Relaxed structures from a DFT study of P at the Σ5 (210)[001] symmetric tilt grain boundary in fcc Rh

They can include metastable forms and reference structures, such as a clean host or a free molecule. Learned potentials proposed many of the starting structures, and made any amorphous part.

A bicrystal and its third vector (PRh150), relaxed in r2SCAN:
151
Lattice="9.5015 -4.2492 -0.0018 0 8.4984 0.0036 0 0.0111 26.3496" pbc="T T T"
Rh 6.651 -1.666 1.141
Rh 0.951 2.583 1.145
Rh 4.751 2.585 1.144
Rh 8.551 2.589 1.146
Rh 2.85 6.834 1.144
Rh 8.551 -3.388 1.788
Rh 2.85 0.859 1.789
Rh 6.651 0.86 1.786
Rh 0.951 5.109 1.788
Rh 4.751 5.109 1.789
Rh 4.75 -0.843 2.692
Rh 8.551 -0.844 2.692
Rh 2.851 3.407 2.696
Rh 6.651 3.407 2.696
Rh 0.951 7.656 2.696
Rh 6.648 -2.565 3.577
Rh 0.953 1.684 3.581
Rh 4.751 1.685 3.579
Rh 8.551 1.686 3.577
Rh 2.85 5.935 3.579
Rh 2.852 0.003 4.38
Rh 6.651 0.002 4.373
Rh 0.95 4.252 4.375
Rh 4.749 4.252 4.38
Rh 8.551 4.253 4.379
Rh 4.751 -1.702 5.245
Rh 8.551 -1.702 5.245
Rh 2.851 2.547 5.248
Rh 6.649 2.55 5.248
Rh 0.952 6.799 5.248
Rh 0.949 0.852 6.131
Rh 4.753 0.854 6.129
Rh 8.551 0.859 6.105
Rh 2.849 5.103 6.129
Rh 6.652 5.101 6.131
Rh 2.85 -0.832 6.914
Rh 6.652 -0.83 6.908
Rh 0.949 3.419 6.912
Rh 4.751 3.418 6.918
Rh 8.551 3.415 6.913
Rh 8.551 -2.529 7.793
Rh 2.853 1.718 7.796
Rh 6.655 1.721 7.796
Rh 0.946 5.971 7.797
Rh 4.749 5.967 7.796
Rh 8.551 0.022 8.635
Rh 0.95 0.014 8.671
Rh 4.76 0.014 8.659
Rh 2.841 4.263 8.659
Rh 6.651 4.263 8.671
Rh 6.645 -1.668 9.45
Rh 0.956 2.581 9.454
Rh 4.752 2.578 9.473
Rh 8.551 2.578 9.476
Rh 2.849 6.827 9.473
Rh 8.551 -3.402 10.329
Rh 2.872 0.851 10.332
Rh 4.729 5.1 10.332
Rh 6.651 0.87 10.353
Rh 0.95 5.119 10.354
Rh 4.736 -0.842 11.249
Rh 8.551 -0.815 11.209
Rh 2.865 3.407 11.253
Rh 6.635 3.39 11.251
Rh 0.966 7.639 11.251
Rh 6.584 -2.58 11.904
Rh 1.017 1.67 11.908
Rh 4.744 1.68 11.934
Rh 8.551 1.708 11.943
Rh 2.857 5.929 11.934
P 8.551 -1.938 13.132
Rh 2.847 0.008 13.13
Rh 6.586 0.051 13.13
Rh 8.551 4.247 13.133
Rh 1.015 4.3 13.134
Rh 4.754 4.258 13.134
Rh 4.744 1.681 14.333
Rh 8.551 1.709 14.325
Rh 2.857 5.93 14.333
Rh 6.584 -2.578 14.356
Rh 1.017 1.671 14.36
Rh 4.736 -0.841 15.011
Rh 2.865 3.408 15.015
Rh 6.635 3.391 15.016
Rh 0.966 7.64 15.016
Rh 8.551 -0.814 15.055
Rh 8.551 -3.402 15.932
Rh 2.872 0.851 15.936
Rh 6.651 0.87 15.915
Rh 0.95 5.119 15.917
Rh 4.729 5.1 15.936
Rh 6.645 -1.668 16.811
Rh 0.956 2.581 16.814
Rh 4.752 2.578 16.794
Rh 8.551 2.579 16.792
Rh 2.849 6.828 16.794
Rh 0.95 0.014 17.593
Rh 4.76 0.014 17.605
Rh 8.551 0.022 17.631
Rh 2.841 4.263 17.608
Rh 6.651 4.263 17.596
Rh 8.551 -2.528 18.467
Rh 2.853 1.719 18.472
Rh 6.655 1.722 18.472
Rh 0.946 5.971 18.474
Rh 4.748 5.968 18.472
Rh 2.85 -0.832 19.346
Rh 4.751 3.418 19.35
Rh 6.652 -0.83 19.353
Rh 0.95 3.419 19.356
Rh 8.551 3.415 19.354
Rh 0.949 0.852 20.136
Rh 4.753 0.854 20.138
Rh 2.849 5.103 20.138
Rh 6.652 5.101 20.136
Rh 8.551 0.859 20.161
Rh 4.751 -1.702 21.016
Rh 8.551 -1.701 21.02
Rh 2.851 2.548 21.02
Rh 6.649 2.551 21.021
Rh 0.952 6.8 21.021
Rh 2.852 0.003 21.884
Rh 6.651 0.003 21.891
Rh 0.95 4.252 21.894
Rh 4.749 4.253 21.888
Rh 8.551 4.253 21.888
Rh 6.648 -2.564 22.682
Rh 0.953 1.685 22.686
Rh 4.751 1.686 22.687
Rh 8.551 1.687 22.689
Rh 2.85 5.935 22.687
Rh 4.75 -0.841 23.569
Rh 8.551 -0.841 23.572
Rh 2.851 3.409 23.572
Rh 6.651 3.409 23.572
Rh 0.95 7.658 23.572
Rh 8.551 -3.385 24.473
Rh 2.85 0.863 24.479
Rh 6.651 0.863 24.481
Rh 0.951 5.113 24.483
Rh 4.751 5.112 24.479
Rh 6.65 -1.666 25.121
Rh 0.951 2.583 25.125
Rh 4.751 2.584 25.126
Rh 8.551 2.587 25.124
Rh 2.85 6.833 25.126
Rh 0.949 0.031 26.311
Rh 4.751 0.03 26.311
Rh 8.551 0.032 26.311
Rh 2.851 4.279 26.31
Rh 6.652 4.28 26.311

A bicrystal and its third vector (PRh60), relaxed in r2SCAN:
61
Lattice="5.7009 -4.2492 -0.0024 1.9003 4.2492 0.0023 -0.0001 0.0146 26.4955" pbc="T T T"
Rh 2.85 -1.654 1.144
Rh 6.65 -1.657 1.142
Rh 4.749 -3.383 1.788
Rh 2.85 0.865 1.787
Rh 4.75 -0.837 2.694
Rh 2.849 3.414 2.694
Rh 0.95 1.693 3.578
Rh 4.75 1.691 3.578
Rh 2.848 0.009 4.38
Rh 6.652 0.009 4.377
Rh 4.753 -1.694 5.246
Rh 2.848 2.555 5.247
Rh 0.949 0.86 6.126
Rh 4.751 0.868 6.11
Rh 2.852 -0.823 6.916
Rh 6.649 -0.823 6.917
Rh 4.751 -2.523 7.799
Rh 2.851 1.724 7.796
Rh 4.759 0.021 8.641
Rh 0.942 0.021 8.661
Rh 2.848 -1.667 9.468
Rh 6.654 -1.666 9.473
Rh 4.748 -3.393 10.343
Rh 2.857 0.856 10.316
Rh 4.743 -0.83 11.239
Rh 2.857 3.398 11.223
Rh 1.015 1.672 11.956
Rh 4.68 1.707 11.975
P 4.761 -1.919 13.204
Rh 6.733 0.013 13.206
Rh 2.803 0.108 13.204
Rh 4.681 1.705 14.44
Rh 1.015 1.671 14.459
Rh 4.743 -0.831 15.17
Rh 2.857 3.397 15.191
Rh 4.748 -3.394 16.066
Rh 2.857 0.855 16.098
Rh 2.849 -1.668 16.941
Rh 6.654 -1.668 16.937
Rh 0.942 0.02 17.75
Rh 4.759 0.02 17.771
Rh 4.751 -2.524 18.611
Rh 2.851 1.723 18.619
Rh 2.852 -0.825 19.494
Rh 6.649 -0.825 19.492
Rh 0.949 0.857 20.286
Rh 4.751 0.866 20.302
Rh 4.753 -1.695 21.165
Rh 2.848 2.554 21.168
Rh 2.848 0.007 22.032
Rh 6.653 0.007 22.035
Rh 0.95 1.691 22.835
Rh 4.75 1.689 22.834
Rh 4.75 -0.835 23.716
Rh 2.849 3.415 23.721
Rh 4.749 -3.381 24.621
Rh 2.85 0.868 24.627
Rh 2.85 -1.661 25.269
Rh 6.649 -1.663 25.27
Rh 0.95 0.043 26.458
Rh 4.75 0.044 26.458

A bicrystal and its third vector (PRh30), relaxed in r2SCAN:
31
Lattice="3.8006 0 0 -1.9003 4.2492 0.002 0.0002 0.0127 26.7068" pbc="T T T"
Rh 0.95 2.589 1.145
Rh 2.85 0.861 1.788
Rh -0.951 3.409 2.692
Rh 0.95 1.687 3.576
Rh 2.85 0.003 4.38
Rh -0.951 2.551 5.248
Rh 0.95 0.861 6.107
Rh 0.95 3.423 6.929
Rh 2.85 1.718 7.801
Rh 0.95 0.015 8.637
Rh 0.95 2.571 9.487
Rh 2.85 0.837 10.318
Rh -0.951 3.4 11.23
Rh 0.95 1.69 12.016
Rh 2.85 0.071 13.312
P -0.951 2.436 13.312
Rh 0.95 1.692 14.61
Rh -0.951 3.401 15.395
Rh 2.85 0.839 16.307
Rh 0.95 2.572 17.139
Rh 0.95 0.017 17.986
Rh 2.85 1.72 18.824
Rh 0.95 3.424 19.696
Rh 0.95 0.862 20.516
Rh -0.951 2.552 21.378
Rh 0.95 4.253 22.246
Rh 0.95 1.688 23.047
Rh -0.951 3.413 23.933
Rh 2.85 0.866 24.838
Rh 0.95 2.586 25.482
Rh 0.95 0.036 26.668
